Relaxed structures from a DFT study of C at the Σ5 (001) twist grain boundary in fcc Ir

They can include metastable forms and reference structures, such as a clean host or a free molecule. Learned potentials proposed many of the starting structures, and made any amorphous part.

A slab (1 C and 140 Ir atoms), relaxed in r2SCAN with the first 20 atoms held:
141
Lattice="6.0794 6.0794 0 -6.0794 6.0794 0 0 0 38.07" pbc="T T F"
Ir -0.622 1.843 17.868
Ir -3.026 3.053 17.868
Ir 3.053 3.053 17.868
Ir 0.588 4.247 17.868
Ir -1.816 5.457 17.868
Ir 4.263 5.458 17.868
Ir -0.622 7.922 17.868
Ir 0.588 10.327 17.868
Ir -4.258 6.689 18.172
Ir 1.821 6.69 18.172
Ir -1.219 3.65 19.899
Ir -1.219 9.73 19.899
Ir 0.013 1.208 20.204
Ir 2.418 2.418 20.204
Ir -4.856 4.882 20.204
Ir 1.223 4.883 20.204
Ir -2.451 6.092 20.204
Ir 3.628 6.093 20.204
Ir 0.013 7.287 20.204
Ir 2.418 8.497 20.204
Ir -0.61 1.827 6.494
Ir -3.042 3.043 6.494
Ir 3.037 3.043 6.494
Ir 0.606 4.257 6.494
Ir -1.827 5.473 6.494
Ir 4.253 5.473 6.494
Ir -4.258 6.69 6.492
Ir 1.821 6.69 6.492
Ir -0.61 7.906 6.494
Ir 0.605 10.336 6.494
Ir -0.002 0.004 8.309
Ir 1.215 2.434 8.31
Ir -1.218 3.65 8.307
Ir -3.652 4.866 8.31
Ir 2.427 4.866 8.31
Ir -0.002 6.084 8.309
Ir -2.435 7.296 8.309
Ir 3.645 7.296 8.309
Ir 1.215 8.513 8.31
Ir -1.218 9.729 8.307
Ir -0.611 1.826 10.249
Ir -3.042 3.041 10.248
Ir 3.037 3.042 10.248
Ir 0.605 4.258 10.248
Ir -1.826 5.474 10.249
Ir 4.253 5.474 10.249
Ir -0.611 7.905 10.249
Ir 0.605 10.338 10.248
Ir -4.258 6.69 10.254
Ir 1.821 6.69 10.254
Ir 1.206 2.433 12.179
Ir -1.219 3.65 12.171
Ir -3.644 4.867 12.179
Ir 2.436 4.867 12.179
Ir -0.001 6.075 12.179
Ir -2.436 7.305 12.179
Ir 3.643 7.305 12.179
Ir 1.206 8.512 12.179
Ir -1.219 9.729 12.171
Ir -0.001 12.154 12.179
Ir -0.613 1.816 14.095
Ir 3.026 3.045 14.095
Ir 0.616 4.255 14.095
Ir -1.825 5.484 14.095
Ir 4.255 5.484 14.095
Ir -4.259 6.69 14.1
Ir 1.821 6.69 14.1
Ir -0.613 7.896 14.096
Ir 3.026 9.125 14.095
Ir 0.616 10.334 14.095
Ir 1.214 2.424 16.035
Ir -1.219 3.65 15.995
Ir -3.652 4.876 16.035
Ir 2.427 4.876 16.035
Ir -6.071 6.083 16.035
Ir 0.008 6.083 16.036
Ir -2.446 7.297 16.036
Ir 3.634 7.297 16.035
Ir 1.214 8.503 16.035
Ir -1.219 9.729 15.995
Ir -1.825 1.839 22.035
Ir 0.595 3.042 22.038
Ir -3.033 4.259 22.037
Ir 3.046 4.258 22.035
Ir -0.614 5.461 22.035
Ir -1.825 7.916 22.036
Ir 0.595 9.121 22.039
Ir -0.614 11.542 22.035
Ir -4.259 6.69 22.076
Ir 1.822 6.689 22.076
Ir -0.013 1.215 23.974
Ir 2.426 2.446 23.973
Ir -1.22 3.648 23.969
Ir 1.213 4.857 23.974
Ir -2.425 6.084 23.98
Ir 3.655 6.085 23.981
Ir -0.016 7.295 23.976
Ir 2.426 8.522 23.976
Ir -1.22 9.731 23.971
Ir 1.216 10.935 23.975
Ir 0.603 3.035 25.893
Ir -3.041 4.268 25.888
Ir 3.038 4.262 25.894
Ir -0.601 5.475 25.894
Ir 5.474 5.474 25.889
Ir -4.262 6.688 25.902
Ir 1.822 6.689 25.897
Ir -1.836 7.905 25.889
Ir 4.243 7.911 25.894
Ir 0.603 9.114 25.889
Ir 0.005 1.217 27.82
Ir 2.431 2.443 27.82
Ir -1.222 3.642 27.815
Ir 1.202 4.867 27.82
Ir -2.435 6.082 27.827
Ir 3.644 6.082 27.826
Ir -0.007 7.3 27.828
Ir 2.427 8.514 27.827
Ir -1.217 9.73 27.821
Ir 1.213 10.943 27.827
Ir -3.029 4.264 29.748
Ir 5.458 5.488 29.748
Ir 1.828 6.676 29.749
Ir -1.84 7.899 29.748
Ir 0.604 9.124 29.698
Ir -1.833 1.834 29.763
Ir 0.604 3.044 29.762
Ir 3.044 4.249 29.762
Ir -0.607 5.482 29.762
Ir -4.266 6.682 29.764
Ir -0.006 1.219 31.573
Ir 2.425 2.43 31.574
Ir -1.218 3.654 31.575
Ir 1.216 4.865 31.573
Ir -2.436 6.082 31.574
Ir 3.643 6.082 31.574
Ir -4.856 4.897 31.662
Ir -0.014 7.266 31.662
Ir 2.457 8.504 31.659
Ir -1.25 9.739 31.661
C 0.602 9.121 32.209

A slab (1 C and 139 Ir atoms), relaxed in r2SCAN with the first 20 atoms held:
140
Lattice="6.0794 6.0794 0 -6.0794 6.0794 0 0 0 38.07" pbc="T T F"
Ir -0.622 1.843 17.868
Ir -3.026 3.053 17.868
Ir 3.053 3.053 17.868
Ir 0.588 4.247 17.868
Ir -1.816 5.457 17.868
Ir 4.263 5.458 17.868
Ir -0.622 7.922 17.868
Ir 0.588 10.327 17.868
Ir -4.258 6.689 18.172
Ir 1.821 6.69 18.172
Ir -1.219 3.65 19.899
Ir -1.219 9.73 19.899
Ir 0.013 1.208 20.204
Ir 2.418 2.418 20.204
Ir -4.856 4.882 20.204
Ir 1.223 4.883 20.204
Ir -2.451 6.092 20.204
Ir 3.628 6.093 20.204
Ir 0.013 7.287 20.204
Ir 2.418 8.497 20.204
Ir -0.61 1.827 6.494
Ir -3.042 3.043 6.494
Ir 3.037 3.043 6.494
Ir 0.605 4.257 6.494
Ir -1.827 5.473 6.494
Ir 4.253 5.473 6.494
Ir -4.258 6.69 6.492
Ir 1.821 6.689 6.492
Ir -0.61 7.906 6.494
Ir 0.605 10.336 6.494
Ir -0.003 0.004 8.309
Ir 1.215 2.434 8.309
Ir -1.219 3.65 8.307
Ir -3.652 4.866 8.309
Ir 2.427 4.866 8.309
Ir -0.002 6.084 8.309
Ir -2.435 7.296 8.309
Ir 3.645 7.296 8.309
Ir 1.215 8.513 8.309
Ir -1.219 9.729 8.307
Ir -0.611 1.826 10.248
Ir -3.042 3.041 10.248
Ir 3.037 3.041 10.248
Ir 0.605 4.258 10.248
Ir -1.827 5.474 10.248
Ir 4.253 5.474 10.248
Ir -0.611 7.905 10.248
Ir 0.605 10.338 10.248
Ir -4.258 6.69 10.254
Ir 1.821 6.69 10.254
Ir 1.206 2.433 12.178
Ir -1.219 3.65 12.171
Ir -3.644 4.867 12.178
Ir 2.436 4.867 12.178
Ir -0.001 6.075 12.179
Ir -2.436 7.305 12.178
Ir 3.643 7.305 12.179
Ir 1.206 8.512 12.179
Ir -1.219 9.729 12.171
Ir -0.001 12.154 12.178
Ir -0.613 1.816 14.095
Ir 3.026 3.045 14.095
Ir 0.616 4.255 14.095
Ir -1.825 5.484 14.096
Ir 4.254 5.484 14.095
Ir -4.259 6.69 14.1
Ir 1.821 6.69 14.1
Ir -0.613 7.896 14.096
Ir 3.026 9.125 14.095
Ir 0.616 10.334 14.095
Ir 1.214 2.424 16.035
Ir -1.219 3.65 15.995
Ir -3.652 4.877 16.035
Ir 2.428 4.876 16.035
Ir -6.072 6.083 16.035
Ir 0.008 6.083 16.036
Ir -2.446 7.297 16.035
Ir 3.633 7.297 16.035
Ir 1.214 8.504 16.035
Ir -1.219 9.73 15.995
Ir -1.823 1.838 22.035
Ir 0.594 3.043 22.03
Ir -3.033 4.259 22.039
Ir 3.045 4.259 22.038
Ir -0.612 5.465 22.037
Ir -1.827 7.92 22.036
Ir 0.594 9.12 22.032
Ir -0.614 11.54 22.036
Ir -4.26 6.69 22.076
Ir 1.823 6.692 22.077
Ir -0.014 1.212 23.977
Ir 2.426 2.444 23.972
Ir -1.216 3.649 23.971
Ir 1.214 4.857 23.974
Ir -2.422 6.086 23.974
Ir 3.652 6.086 23.976
Ir -0.013 7.298 23.981
Ir 2.428 8.526 23.974
Ir -1.22 9.731 23.97
Ir 1.215 10.935 23.974
Ir -1.818 1.827 25.892
Ir 0.604 3.038 25.888
Ir -3.039 4.268 25.887
Ir 3.03 4.268 25.9
Ir -0.602 5.478 25.89
Ir -4.265 6.689 25.897
Ir 1.83 6.704 25.908
Ir -1.841 7.903 25.897
Ir 0.603 9.115 25.889
Ir -0.606 11.539 25.896
Ir -0.004 1.221 27.818
Ir -1.221 3.653 27.824
Ir -4.858 4.862 27.828
Ir 1.214 4.855 27.815
Ir -2.434 6.085 27.845
Ir 3.633 6.086 27.825
Ir -0.01 7.301 27.827
Ir -3.641 8.507 27.814
Ir 2.428 8.518 27.818
Ir -1.214 9.737 27.812
Ir -1.805 1.817 29.735
Ir 0.59 3.052 29.747
Ir 3.041 4.249 29.742
Ir -3.031 4.284 29.709
Ir 1.825 6.696 29.718
Ir 0.589 9.12 29.735
Ir -0.591 11.542 29.748
Ir -0.642 5.495 29.766
Ir -4.237 6.699 29.772
Ir -1.85 7.865 29.792
Ir 2.409 2.481 31.549
Ir 1.186 4.893 31.55
Ir 3.659 6.073 31.548
Ir 0.026 7.295 31.547
Ir 0.024 1.21 31.561
Ir -1.232 3.679 31.637
Ir -4.839 4.898 31.643
Ir -1.223 9.702 31.555
Ir 2.392 8.396 31.669
C -3.081 4.155 32.03
